Relaxed crystal structures

MnCr2Se3S (Cm), relaxed in r2SCAN:
{"group": "Cm", "cell": {"a": 13.467, "b": 3.651, "c": 6.308, "beta": 116.42}, "sites": [["Mn", "2a", 0, 0, 0], ["Cr", "2a", 0.2494, 0, 0.254], ["Cr", "2a", 0.735, 0, 0.771], ["Se", "2a", 0.3581, 0, 0.7085], ["Se", "2a", 0.6286, 0, 0.3157], ["Se", "2a", 0.8651, 0, 0.2079], ["S", "2a", 0.1357, 0, 0.8335]]}

VSe (P63/mmc), relaxed in r2SCAN:
{"group": "P6_3/mmc", "cell": {"a": 3.75, "c": 6.048}, "sites": [["V", "2a", 0, 0, 0], ["Se", "2c", "1/3", "2/3", 0.25]]}

CrV3Se4 (P2/m), relaxed in r2SCAN:
{"group": "P2/m", "cell": {"a": 6.336, "b": 3.861, "c": 6.059, "beta": 88.74}, "sites": [["Cr", "1a", 0, 0, 0], ["V", "1c", 0, 0, 0.5], ["V", "1e", 0.5, 0.5, 0], ["V", "1h", 0.5, 0.5, 0.5], ["Se", "2m", 0.6623, 0, 0.2474], ["Se", "2n", 0.1636, 0.5, 0.2549]]}

CrV3AsSe3 (Pm), relaxed in r2SCAN:
{"group": "Pm", "cell": {"a": 6.524, "b": 3.677, "c": 5.998, "beta": 89.87}, "sites": [["Cr", "1a", 0, 0, 0], ["V", "1a", -0.0084, 0, 0.4842], ["V", "1b", 0.4897, 0.5, -0.0112], ["V", "1b", 0.4912, 0.5, 0.4841], ["Se", "1a", 0.6656, 0, 0.2336], ["Se", "1a", 0.32, 0, 0.7379], ["As", "1b", 0.1635, 0.5, 0.2331], ["Se", "1b", 0.8273, 0.5, 0.7431]]}

CrV3Se3S (P1), relaxed in r2SCAN:
{"group": "P1", "cell": {"a": 3.702, "b": 6.013, "c": 6.448, "alpha": 89.23, "beta": 86.41, "gamma": 87.92}, "sites": [["Cr", "1a", 0, 0, 0], ["V", "1a", 0.0088, 0.482, 0.001], ["V", "1a", 0.5142, 0.9963, 0.4862], ["V", "1a", 0.5151, 0.4881, 0.4864], ["Se", "1a", 0.0282, 0.7439, 0.3217], ["Se", "1a", 0.5012, 0.7368, 0.8242], ["Se", "1a", 0.9975, 0.24, 0.6623], ["S", "1a", 0.5173, 0.2482, 0.1669]]}

Cr2V3Se6 (R-3), relaxed in r2SCAN:
{"group": "R-3", "cell": {"a": 6.405, "c": 17.91}, "sites": [["V", "3a", 0, 0, 0], ["V", "6c", 0, 0, 0.1581], ["Cr", "6c", 0, 0, 0.3417], ["Se", "18f", 0.3514, 0.0142, 0.0815]]}

Cr2V3Se6 (P312), relaxed in r2SCAN:
{"group": "P312", "cell": {"a": 6.359, "c": 5.932}, "sites": [["Cr", "1a", 0, 0, 0], ["V", "1c", "1/3", "2/3", 0], ["V", "1d", "1/3", "2/3", 0.5], ["V", "1e", "2/3", "1/3", 0], ["Cr", "1f", "2/3", "1/3", 0.5], ["Se", "6l", 0.3288, 0.0037, 0.2512]]}

Cr2V3Se6 (C2/m), relaxed in r2SCAN:
{"group": "C2/m", "cell": {"a": 13.735, "b": 3.655, "c": 8.764, "beta": 105.29}, "sites": [["V", "2d", 0, 0.5, 0.5], ["V", "4i", 0.343, 0, 0.6696], ["Cr", "4i", 0.1661, 0, 0.8483], ["Se", "4i", 0.6454, 0, 0.0303], ["Se", "4i", 0.9794, 0, 0.7037], ["Se", "4i", 0.3037, 0, 0.354]]}

CrV2AsSe2 (Cmcm), relaxed in r2SCAN:
{"group": "Cmcm", "cell": {"a": 3.655, "b": 19.561, "c": 5.977}, "sites": [["Cr", "4a", 0, 0, 0], ["V", "8f", 0, 0.3358, 0.0045], ["Se", "4c", 0, 0.1073, 0.25], ["As", "4c", 0, 0.446, 0.25], ["Se", "4c", 0, 0.7759, 0.25]]}

CrV3AsSe3 (P3m1), relaxed in r2SCAN:
{"group": "P3m1", "cell": {"a": 3.721, "c": 12.022}, "sites": [["Cr", "1a", 0, 0, 0], ["V", "1a", 0, 0, 0.2371], ["V", "1a", 0, 0, 0.4913], ["V", "1a", 0, 0, 0.7448], ["As", "1b", "1/3", "2/3", 0.1122], ["Se", "1c", "2/3", "1/3", 0.3657], ["Se", "1b", "1/3", "2/3", 0.6189], ["Se", "1c", "2/3", "1/3", 0.8717]]}
